Relaxed structures from a DFT study of a Si dangling bond (backed by three Si) near the interface of Al2O3 on Si(001)

They can include metastable forms and reference structures, such as a clean host or a free molecule. Learned potentials proposed many of the starting structures, and made any amorphous part.

A reaction's end (Al54H5O93Si104, charge +1), relaxed in r2SCAN:
256
Lattice="10.8885 0 0 0 10.8885 0 0.0498 0.3116 31.9149" pbc="T T T"
O 1.415 4.234 0.058
O 4.009 7.084 0.103
Si 8.36 2.589 0.532
Si 0.208 5.295 0.526
Si 5.023 5.867 0.504
Si 7.844 9.031 0.52
Si 5.93 10.476 0.495
Si 10.718 0.489 0.665
Si 2.536 3.181 0.681
Si 3.01 8.248 0.702
H 7.759 7.491 1.002
Si 6.864 1.354 1.842
Si 1.364 6.955 1.801
Si 9.55 4.157 1.879
Si 9.552 9.763 1.919
Si 1.433 1.561 1.973
Si 4.066 4.316 1.998
Si 6.66 6.784 1.973
Si 4.28 9.666 1.997
Si 2.831 0.154 3.245
Si 5.5 2.831 3.161
Si 8.214 5.53 3.234
Si 0.035 8.3 3.184
Si 10.891 2.863 3.332
Si 2.692 5.666 3.315
Si 8.203 0.163 3.361
Si 5.543 8.313 3.389
Si 4.146 1.533 4.612
Si 6.831 4.181 4.589
Si 9.55 6.963 4.584
Si 1.411 9.67 4.562
Si 9.569 1.512 4.701
Si 1.377 4.252 4.655
Si 4.108 6.952 4.673
Si 6.901 9.658 4.728
Si 0.067 0.124 5.976
Si 5.485 0.159 6.003
Si 2.763 2.876 5.977
Si 8.192 2.878 6.013
Si 0.017 5.612 5.988
Si 5.483 5.558 5.969
Si 2.751 8.335 5.986
Si 8.242 8.283 6.037
Si 1.408 1.498 7.343
Si 4.123 4.223 7.34
Si 1.399 6.964 7.35
Si 6.845 1.51 7.377
Si 9.555 4.247 7.359
Si 6.84 6.919 7.353
Si 4.109 9.682 7.354
Si 9.608 9.668 7.358
Si 2.751 0.139 8.719
Si 8.233 0.139 8.708
Si 0.03 2.859 8.698
Si 5.473 2.882 8.711
Si 2.771 5.588 8.694
Si 8.203 5.588 8.73
Si 0.058 8.323 8.723
Si 5.477 8.302 8.699
Si 4.117 1.507 10.047
Si 1.398 4.227 10.042
Si 9.568 1.502 10.1
Si 6.845 4.223 10.082
Si 4.13 6.935 10.079
Si 9.566 6.98 10.062
Si 1.394 9.673 10.105
Si 6.862 9.66 10.052
Si 5.517 0.173 11.374
Si 2.74 2.844 11.395
Si 0.039 5.609 11.381
Si 2.757 8.288 11.433
Si 8.208 8.315 11.449
Si 0.026 0.134 11.486
Si 8.173 2.85 11.453
Si 5.531 5.606 11.453
Si 4.156 4.17 12.702
Si 9.535 4.286 12.72
Si 4.179 9.681 12.682
Si 1.4 1.514 12.818
Si 6.826 1.475 12.848
Si 1.375 6.927 12.794
Si 6.9 6.959 12.864
Si 9.516 9.676 12.863
Si 2.816 5.512 14.017
Si 10.839 2.935 14.066
Si 5.524 8.416 14.11
Si 2.848 10.984 14.069
Si 5.442 2.854 14.175
Si 8.266 5.564 14.24
Si 10.87 8.268 14.178
Si 8.145 0.139 14.288
Si 4.142 6.968 15.265
Si 1.437 4.184 15.373
Si 1.427 9.67 15.378
Si 9.492 1.653 15.529
Si 6.817 4.188 15.544
Si 4.094 1.463 15.565
Si 9.591 6.933 15.697
Si 6.759 9.673 15.727
Si 0.45 0.599 16.426
Si 2.154 2.275 16.578
Si 2.665 8.134 16.623
Si 5.675 5.896 16.652
Si 0.513 5.798 16.768
Si 7.946 2.723 17.047
Si 7.963 8.089 17.038
Si 5.585 0.422 17.101
O 1.567 7.011 17.17
O 6.843 6.891 17.298
O 6.959 1.377 17.511
H 4.873 5.355 17.766
O 3.599 8.719 17.791
H 0.133 0.308 17.852
O 2.203 2.348 18.238
O 0.426 5.027 18.21
O 8.511 8.747 18.402
O 8.281 3.348 18.473
O 5.189 0.366 18.736
Al 1.075 3.621 19.249
Al 1.618 0.846 19.288
O 1.511 10.021 19.269
Al 7.023 0.885 19.411
Al 3.743 8.268 19.451
O 8.785 0.611 19.597
O 2.519 4.671 19.573
O 5.447 7.625 19.581
O 0.349 2.048 19.682
Al 1.178 6.045 19.748
O 5.442 4.695 19.818
O 7.934 5.62 19.85
Al 8.652 9.64 19.933
Al 6.271 6.164 20.011
O 2.262 7.471 19.999
Al 7.625 3.784 20.142
O 10.704 7.202 20.086
O 6.584 2.293 20.317
Al 0.868 8.777 20.346
O 6.91 10.169 20.326
Al 4.441 11.085 20.423
O 2.897 1.041 20.51
Al 9.832 1.605 20.624
Al 3.921 4.425 20.559
O 0.31 4.672 20.584
Al 9.13 6.64 20.693
O 4.291 9.389 20.709
O 10.183 9.63 20.797
Al 6.036 8.702 20.973
O 8.091 8.114 21.082
O 9.074 3.14 21.156
O 4.144 3.035 21.617
O 6.116 6.629 21.766
O 5.227 0.73 21.931
O 10.613 0.933 22.043
O 6.935 4.06 22.049
O 3.418 5.493 21.991
Al 2.833 1.898 22.058
Al 5.857 2.5 22.06
Al 10.437 4.444 22.138
O 1.391 9.207 22.102
O 9.091 5.699 22.224
O 1.546 3.104 22.39
Al 10.66 10.035 22.508
Al 4.662 6.469 22.734
O 6.232 9.134 22.74
O 7.371 1.671 22.909
Al 8.218 8.449 22.882
Al 6.679 10.929 22.906
Al 8.333 3.119 22.966
Al 2.183 4.647 22.966
O 0.727 5.604 23.052
Al 7.234 5.58 23.085
O 10.007 8.307 23.172
O 2.186 0.877 23.322
O 3.995 7.963 23.256
O 8.363 10.22 23.256
O 10.078 3.177 23.439
Al 2.438 8.763 23.4
Al 0.441 1.819 23.493
Al 10.914 6.994 23.935
O 5.291 2.737 23.958
O 5.5 5.579 23.972
O 7.67 7.149 23.95
O 10.775 10.807 24.244
O 7.959 4.353 24.303
Al 4.994 9.174 24.271
O 2.995 4.159 24.439
O 5.742 10.824 24.498
O 1.477 7.834 24.568
Al 4.766 4.216 24.696
O 3.206 9.742 24.732
Al 9.158 10.475 24.834
Al 2.145 0.434 25.071
Al 5.081 1.422 25.072
O 1.043 2.057 25.285
O 10.267 6.168 25.354
Al 8.881 5.073 25.58
Al 7.414 7.682 25.631
O 5.728 8.293 25.645
O 3.451 1.568 25.674
O 8.577 9.039 25.706
Al 2.331 3.143 25.83
O 8.573 0.596 26.191
Al 2.023 8.453 26.179
O 7.736 6.109 26.443
O 1.446 10.229 26.433
O 4.524 4.355 26.477
O 5.882 2.01 26.551
O 1.857 4.892 26.61
O 3.487 7.443 26.745
O 9.881 4.241 26.807
Al 0.285 5.768 26.91
Al 3.422 5.713 27.041
Al 7.363 1.371 27.163
O 0.818 7.538 27.183
Al 5.203 8.121 27.411
Al 8.242 9.76 27.358
O 2.768 2.879 27.698
Al 4.744 2.869 27.66
O 7.254 8.307 27.692
Al 0.415 10.877 27.722
Al 9.676 2.99 27.974
O 9.95 9.738 27.969
O 7.969 2.655 28.157
Al 7.624 6.605 28.164
O 7.062 10.899 28.223
O 10.629 1.539 28.317
O 5.669 6.551 28.261
O 4.683 9.425 28.384
O 9.438 6.913 28.542
Al 10.659 8.146 28.483
O 0.508 5.255 28.687
O 4.444 1.361 28.774
Al 1.911 4.216 28.759
O 3.333 5.284 28.823
Al 2.715 1.554 28.927
O 5.617 3.774 28.945
O 1.801 10.956 28.927
Al 5.457 10.762 29.099
O 7.961 5.239 29.295
Al 5.012 5.393 29.388
Al 7.301 3.641 29.511
Al 9.813 5.425 29.609
O 9.896 3.523 29.672
O 1.658 2.731 29.846
O 0.557 8.591 29.909
Al 10.876 2.102 30.138
Al 1.406 9.958 30.361
O 5.684 10.921 30.837
O 0.411 0.464 31.025
O 5.506 5.536 31.025
O 7.524 3.163 31.145
H 8.273 8.931 31.052
O 10.258 6.018 31.181
H 3.407 2.874 31.522
O 2.616 9.632 31.506
O 9.784 2.007 31.884

A reaction's end (Al54H5O93Si104, charge +1), relaxed in r2SCAN:
256
Lattice="10.8885 0 0 0 10.8885 0 0.0498 0.3116 31.9149" pbc="T T T"
O 1.425 4.238 0.054
O 4.019 7.099 0.106
Si 8.372 2.593 0.531
Si 0.215 5.293 0.525
Si 5.059 5.899 0.523
Si 7.443 8.627 0.521
Si 5.934 10.486 0.49
Si 10.764 0.522 0.656
Si 2.555 3.196 0.681
Si 3.02 8.257 0.708
H 9.02 8.876 0.902
Si 6.864 1.352 1.826
Si 1.376 6.951 1.801
Si 9.554 4.163 1.877
Si 6.741 6.904 1.897
Si 1.456 1.581 1.987
Si 4.085 4.33 1.987
Si 4.283 9.67 2.011
Si 9.676 9.827 2.021
Si 5.503 2.834 3.155
Si 8.209 5.569 3.186
Si 0.081 8.277 3.234
Si 2.838 0.155 3.254
Si 10.878 2.855 3.33
Si 2.689 5.648 3.317
Si 8.141 0.12 3.353
Si 5.506 8.259 3.394
Si 4.152 1.536 4.614
Si 6.844 4.204 4.557
Si 9.543 6.949 4.589
Si 1.434 9.678 4.593
Si 9.558 1.478 4.678
Si 1.368 4.24 4.656
Si 4.08 6.94 4.692
Si 6.856 9.612 4.73
Si 0.059 0.116 5.982
Si 5.479 0.152 6.005
Si 2.76 2.87 5.979
Si 8.182 2.869 5.983
Si 5.479 5.549 5.961
Si 0.012 5.602 5.992
Si 2.746 8.322 6.014
Si 8.236 8.274 6.038
Si 1.404 1.493 7.344
Si 4.122 4.218 7.339
Si 9.549 4.227 7.348
Si 6.842 1.509 7.368
Si 6.834 6.907 7.351
Si 1.385 6.955 7.363
Si 4.109 9.675 7.364
Si 9.599 9.659 7.361
Si 2.744 0.132 8.722
Si 8.227 0.137 8.706
Si 0.025 2.852 8.699
Si 5.468 2.873 8.709
Si 2.769 5.582 8.696
Si 8.198 5.572 8.723
Si 0.045 8.315 8.73
Si 5.478 8.294 8.703
Si 4.112 1.501 10.047
Si 1.394 4.221 10.043
Si 9.564 1.496 10.101
Si 6.839 4.215 10.081
Si 4.127 6.929 10.081
Si 9.555 6.967 10.062
Si 1.387 9.665 10.108
Si 6.86 9.656 10.052
Si 5.513 0.166 11.375
Si 2.735 2.837 11.396
Si 0.035 5.602 11.382
Si 2.753 8.281 11.434
Si 8.203 8.307 11.45
Si 0.021 0.128 11.488
Si 8.169 2.844 11.453
Si 5.527 5.599 11.453
Si 4.152 4.165 12.702
Si 9.53 4.28 12.72
Si 4.174 9.675 12.683
Si 1.396 1.508 12.819
Si 6.822 1.469 12.849
Si 1.37 6.921 12.795
Si 6.894 6.954 12.866
Si 9.512 9.668 12.863
Si 2.812 5.506 14.017
Si 10.835 2.93 14.067
Si 5.519 8.411 14.112
Si 2.844 10.978 14.07
Si 5.438 2.848 14.175
Si 8.262 5.56 14.24
Si 10.866 8.263 14.18
Si 8.141 11.021 14.288
Si 4.137 6.963 15.266
Si 1.433 4.18 15.374
Si 1.422 9.665 15.379
Si 9.489 1.648 15.529
Si 6.812 4.184 15.543
Si 4.09 1.458 15.566
Si 9.586 6.929 15.699
Si 6.755 9.668 15.729
Si 0.446 0.595 16.428
Si 2.151 2.272 16.578
Si 2.662 8.13 16.624
Si 5.67 5.892 16.653
Si 0.51 5.794 16.769
Si 7.943 2.72 17.047
Si 7.959 8.085 17.04
Si 5.583 0.42 17.103
O 1.564 7.008 17.173
O 6.839 6.886 17.301
O 6.956 1.375 17.512
H 4.867 5.351 17.766
O 3.597 8.717 17.789
H 0.128 0.306 17.854
O 2.204 2.346 18.239
O 0.424 5.024 18.211
O 8.507 8.745 18.403
O 8.277 3.348 18.472
O 5.187 0.365 18.738
Al 1.078 3.622 19.25
Al 1.618 0.846 19.288
O 1.514 10.022 19.268
Al 7.022 0.886 19.412
Al 3.743 8.27 19.45
O 8.785 0.612 19.597
O 2.522 4.672 19.569
O 5.447 7.628 19.579
O 0.349 2.049 19.681
Al 1.18 6.046 19.747
O 5.447 4.697 19.818
O 7.936 5.623 19.849
Al 8.652 9.641 19.934
Al 6.274 6.168 20.007
O 2.264 7.472 19.999
Al 7.623 3.786 20.141
O 10.705 7.203 20.085
O 6.583 2.294 20.317
Al 0.87 8.778 20.345
O 6.91 10.17 20.328
Al 4.44 11.085 20.425
O 2.897 1.042 20.511
Al 9.832 1.608 20.622
Al 3.924 4.427 20.557
O 0.316 4.673 20.586
Al 9.132 6.642 20.692
O 4.291 9.39 20.712
O 10.185 9.632 20.795
Al 6.036 8.703 20.975
O 8.093 8.116 21.082
O 9.074 3.143 21.154
O 4.145 3.037 21.615
O 6.117 6.634 21.763
O 5.227 0.733 21.932
O 10.614 0.935 22.04
O 6.936 4.063 22.049
O 3.421 5.496 21.989
Al 2.834 1.901 22.058
Al 5.857 2.503 22.06
Al 10.44 4.447 22.139
O 1.392 9.209 22.102
O 9.093 5.702 22.224
O 1.549 3.107 22.392
Al 10.661 10.038 22.507
Al 4.664 6.472 22.732
O 6.233 9.137 22.742
O 7.372 1.674 22.909
Al 8.22 8.452 22.882
Al 6.68 10.932 22.905
Al 8.334 3.123 22.965
Al 2.186 4.65 22.965
O 0.73 5.607 23.053
Al 7.236 5.583 23.084
O 10.009 8.311 23.172
O 2.187 0.879 23.321
O 3.997 7.965 23.257
O 8.365 10.223 23.253
O 10.08 3.179 23.437
Al 2.441 8.766 23.398
Al 0.442 1.82 23.492
Al 10.917 6.998 23.935
O 5.293 2.742 23.957
O 5.502 5.583 23.97
O 7.672 7.152 23.95
O 10.775 10.813 24.242
O 7.962 4.357 24.303
Al 4.996 9.177 24.271
O 2.998 4.165 24.44
O 5.746 10.828 24.5
O 1.479 7.838 24.568
Al 4.769 4.221 24.695
O 3.209 9.746 24.73
Al 9.158 10.481 24.831
Al 2.149 0.438 25.069
Al 5.085 1.427 25.071
O 1.045 2.06 25.285
O 10.269 6.174 25.354
Al 8.883 5.079 25.579
Al 7.415 7.686 25.631
O 5.729 8.297 25.645
O 3.454 1.571 25.671
O 8.576 9.045 25.704
Al 2.334 3.147 25.828
O 8.575 0.604 26.189
Al 2.025 8.457 26.179
O 7.738 6.114 26.444
O 1.449 10.232 26.43
O 5.885 2.02 26.549
O 4.531 4.365 26.476
O 1.863 4.899 26.613
O 3.49 7.45 26.748
O 9.884 4.246 26.804
Al 0.289 5.774 26.91
Al 3.429 5.72 27.045
Al 7.366 1.377 27.161
O 0.819 7.544 27.183
Al 5.206 8.127 27.414
Al 8.243 9.766 27.356
O 2.774 2.886 27.693
Al 4.751 2.881 27.661
O 7.256 8.312 27.691
Al 0.417 10.882 27.716
Al 9.676 2.997 27.972
O 9.952 9.745 27.964
O 7.97 2.661 28.157
Al 7.625 6.61 28.166
O 7.063 10.905 28.219
O 10.631 1.544 28.313
O 5.671 6.557 28.266
O 4.686 9.431 28.388
O 9.439 6.919 28.543
Al 10.658 8.153 28.482
O 0.51 5.261 28.685
O 4.449 1.369 28.768
Al 1.915 4.224 28.753
O 3.338 5.29 28.825
Al 2.721 1.561 28.92
O 1.806 10.963 28.92
O 5.619 3.784 28.951
Al 5.46 10.771 29.097
O 7.966 5.242 29.295
Al 5.014 5.404 29.402
Al 7.303 3.646 29.513
Al 9.816 5.431 29.609
O 9.901 3.527 29.67
O 1.664 2.738 29.839
O 0.553 8.603 29.909
Al 10.884 2.109 30.125
Al 1.419 9.961 30.353
O 5.679 10.939 30.833
O 0.427 0.471 31.021
O 5.513 5.553 31.035
H 7.916 8.59 31.047
O 7.535 3.16 31.143
O 10.267 6.022 31.179
H 3.405 2.865 31.52
O 2.616 9.636 31.509
O 9.8 2.011 31.886

A reaction's end (Al54H5O93Si104, charge +1), relaxed in r2SCAN:
256
Lattice="10.8885 0 0 0 10.8885 0 0.0498 0.3116 31.9149" pbc="T T T"
O 1.406 4.239 0.056
O 4.003 7.108 0.112
Si 8.352 2.602 0.537
Si 0.2 5.301 0.523
Si 5.044 5.913 0.514
Si 5.917 10.502 0.519
Si 10.69 0.487 0.66
Si 2.531 3.189 0.682
Si 2.998 8.263 0.709
Si 7.587 8.877 1.091
Si 6.846 1.377 1.843
Si 1.356 6.962 1.807
Si 9.54 4.172 1.882
Si 6.769 6.892 1.88
Si 9.556 9.724 1.924
Si 1.415 1.561 1.968
Si 4.073 4.336 1.98
Si 4.252 9.693 2.005
Si 5.49 2.855 3.164
Si 8.205 5.57 3.209
Si 0.041 8.301 3.211
Si 2.809 0.169 3.256
Si 10.877 2.867 3.326
Si 2.684 5.662 3.308
Si 8.166 0.151 3.358
Si 5.521 8.309 3.379
Si 4.137 1.547 4.612
Si 6.836 4.209 4.572
Si 9.543 6.962 4.59
Si 1.409 9.678 4.579
Si 9.562 1.506 4.691
Si 1.367 4.253 4.652
Si 4.091 6.949 4.672
Si 6.866 9.654 4.734
Si 0.055 0.125 5.98
Si 5.47 0.17 6.008
Si 2.753 2.882 5.978
Si 8.178 2.882 5.996
Si 0.011 5.614 5.99
Si 5.48 5.566 5.963
Si 2.749 8.339 5.993
Si 8.231 8.288 6.034
Si 1.399 1.504 7.343
Si 4.117 4.231 7.336
Si 6.837 1.52 7.373
Si 9.549 4.243 7.352
Si 6.832 6.925 7.352
Si 1.392 6.965 7.351
Si 4.103 9.686 7.36
Si 9.594 9.671 7.359
Si 2.741 0.142 8.72
Si 8.223 0.145 8.707
Si 0.022 2.862 8.7
Si 5.466 2.889 8.709
Si 2.766 5.593 8.695
Si 8.196 5.588 8.724
Si 0.049 8.326 8.721
Si 5.473 8.307 8.702
Si 4.11 1.511 10.045
Si 1.392 4.23 10.042
Si 9.562 1.505 10.1
Si 6.838 4.228 10.08
Si 4.125 6.94 10.08
Si 9.559 6.979 10.06
Si 1.385 9.675 10.105
Si 6.857 9.665 10.054
Si 5.511 0.177 11.374
Si 2.734 2.846 11.394
Si 0.034 5.612 11.38
Si 2.751 8.291 11.432
Si 8.204 8.317 11.448
Si 0.019 0.136 11.486
Si 8.167 2.854 11.452
Si 5.526 5.61 11.452
Si 4.152 4.172 12.701
Si 9.53 4.288 12.719
Si 4.173 9.683 12.681
Si 1.395 1.516 12.817
Si 6.822 1.478 12.847
Si 1.371 6.929 12.793
Si 6.896 6.962 12.865
Si 9.512 9.676 12.863
Si 2.812 5.514 14.015
Si 10.835 2.937 14.066
Si 5.519 8.418 14.109
Si 2.844 10.985 14.069
Si 5.438 2.856 14.174
Si 8.262 5.566 14.24
Si 10.867 8.269 14.18
Si 8.141 0.14 14.287
Si 4.138 6.969 15.264
Si 1.435 4.185 15.372
Si 1.424 9.671 15.379
Si 9.489 1.654 15.527
Si 6.813 4.19 15.544
Si 4.092 1.464 15.564
Si 9.588 6.933 15.698
Si 6.757 9.674 15.726
Si 0.447 0.601 16.426
Si 2.153 2.276 16.576
Si 2.663 8.135 16.623
Si 5.671 5.898 16.651
Si 0.512 5.798 16.769
Si 7.944 2.724 17.046
Si 7.961 8.089 17.037
Si 5.584 0.422 17.099
O 1.565 7.012 17.172
O 6.84 6.892 17.299
O 6.958 1.377 17.51
H 4.869 5.359 17.766
O 3.599 8.718 17.79
H 0.132 0.311 17.853
O 2.204 2.346 18.237
O 0.429 5.025 18.211
O 8.51 8.747 18.401
O 8.279 3.346 18.473
O 5.19 0.364 18.735
Al 1.081 3.619 19.248
Al 1.62 0.844 19.286
O 1.513 10.02 19.268
Al 7.026 0.883 19.408
Al 3.744 8.267 19.45
O 8.787 0.61 19.596
O 2.525 4.668 19.571
O 5.447 7.622 19.582
O 0.352 2.047 19.682
Al 1.182 6.042 19.747
O 5.449 4.69 19.819
O 7.937 5.618 19.848
Al 8.654 9.639 19.932
Al 6.274 6.162 20.009
O 2.265 7.469 19.999
Al 7.623 3.782 20.141
O 10.707 7.199 20.084
O 6.585 2.288 20.318
Al 0.871 8.774 20.344
O 6.912 10.168 20.327
Al 4.444 11.084 20.422
O 2.9 1.04 20.508
Al 9.835 1.604 20.622
Al 3.926 4.421 20.559
O 0.318 4.668 20.585
Al 9.133 6.637 20.69
O 4.293 9.388 20.709
O 10.186 9.627 20.795
Al 6.037 8.701 20.972
O 8.093 8.112 21.079
O 9.076 3.138 21.155
O 4.148 3.033 21.619
O 6.12 6.624 21.765
O 5.227 0.728 21.933
O 10.616 0.931 22.041
O 6.938 4.056 22.048
O 3.422 5.489 21.992
Al 2.838 1.894 22.058
Al 5.86 2.497 22.061
Al 10.441 4.442 22.137
O 1.394 9.204 22.1
O 9.095 5.697 22.222
O 1.552 3.1 22.394
Al 10.663 10.033 22.506
Al 4.667 6.464 22.733
O 6.235 9.132 22.739
O 7.374 1.668 22.908
Al 8.224 8.446 22.878
Al 6.681 10.927 22.903
Al 8.337 3.116 22.963
Al 2.188 4.643 22.969
O 0.732 5.6 23.054
Al 7.237 5.576 23.082
O 10.012 8.304 23.171
O 8.367 10.217 23.249
O 2.189 0.871 23.32
O 3.999 7.96 23.253
O 10.083 3.174 23.437
Al 2.443 8.759 23.395
Al 0.446 1.817 23.492
Al 10.92 6.991 23.935
O 7.675 7.145 23.945
O 5.298 2.734 23.964
O 5.504 5.576 23.974
O 10.778 10.805 24.243
O 7.966 4.35 24.3
Al 4.999 9.171 24.267
O 3 4.158 24.445
O 5.748 10.821 24.498
O 1.483 7.83 24.565
Al 4.772 4.213 24.7
O 3.21 9.736 24.732
Al 9.159 10.474 24.827
Al 2.149 0.429 25.068
Al 5.085 1.417 25.075
O 1.048 2.053 25.287
O 10.275 6.165 25.356
Al 8.888 5.07 25.575
Al 7.417 7.677 25.624
O 5.733 8.291 25.642
O 3.453 1.56 25.67
O 8.578 9.036 25.696
Al 2.34 3.134 25.832
O 8.572 0.594 26.186
Al 2.035 8.45 26.173
O 7.738 6.103 26.434
O 1.455 10.225 26.432
O 4.532 4.349 26.481
O 5.877 1.998 26.563
O 1.864 4.878 26.625
O 3.496 7.437 26.743
O 9.885 4.238 26.804
Al 0.29 5.762 26.915
Al 3.432 5.707 27.047
Al 7.366 1.365 27.165
O 0.835 7.532 27.182
Al 8.248 9.757 27.347
Al 5.208 8.116 27.407
O 2.788 2.864 27.706
Al 4.751 2.866 27.676
O 7.263 8.301 27.687
Al 0.419 10.878 27.713
Al 9.675 2.987 27.97
O 9.957 9.734 27.951
O 7.967 2.655 28.155
Al 7.629 6.597 28.153
O 7.073 10.891 28.222
O 10.627 1.536 28.311
O 5.673 6.545 28.254
O 4.694 9.421 28.384
O 9.453 6.898 28.515
Al 10.664 8.143 28.468
O 0.515 5.245 28.69
O 4.457 1.351 28.808
Al 1.919 4.209 28.754
O 3.34 5.28 28.827
Al 2.724 1.543 28.939
O 1.796 10.951 28.929
O 5.62 3.777 28.957
Al 5.474 10.749 29.108
O 7.967 5.24 29.291
Al 5.017 5.4 29.399
Al 7.307 3.643 29.512
Al 9.819 5.42 29.604
O 9.891 3.518 29.671
O 1.656 2.724 29.841
O 0.522 8.594 29.915
Al 10.874 2.098 30.131
Al 1.385 9.956 30.362
H 7.992 8.889 30.538
H 8.643 8.55 30.706
O 5.768 10.852 30.841
O 0.385 0.461 31.021
O 5.514 5.575 31.03
O 7.517 3.173 31.149
O 10.253 6.028 31.174
H 3.391 2.873 31.518
O 2.598 9.638 31.504
O 9.767 2.009 31.89
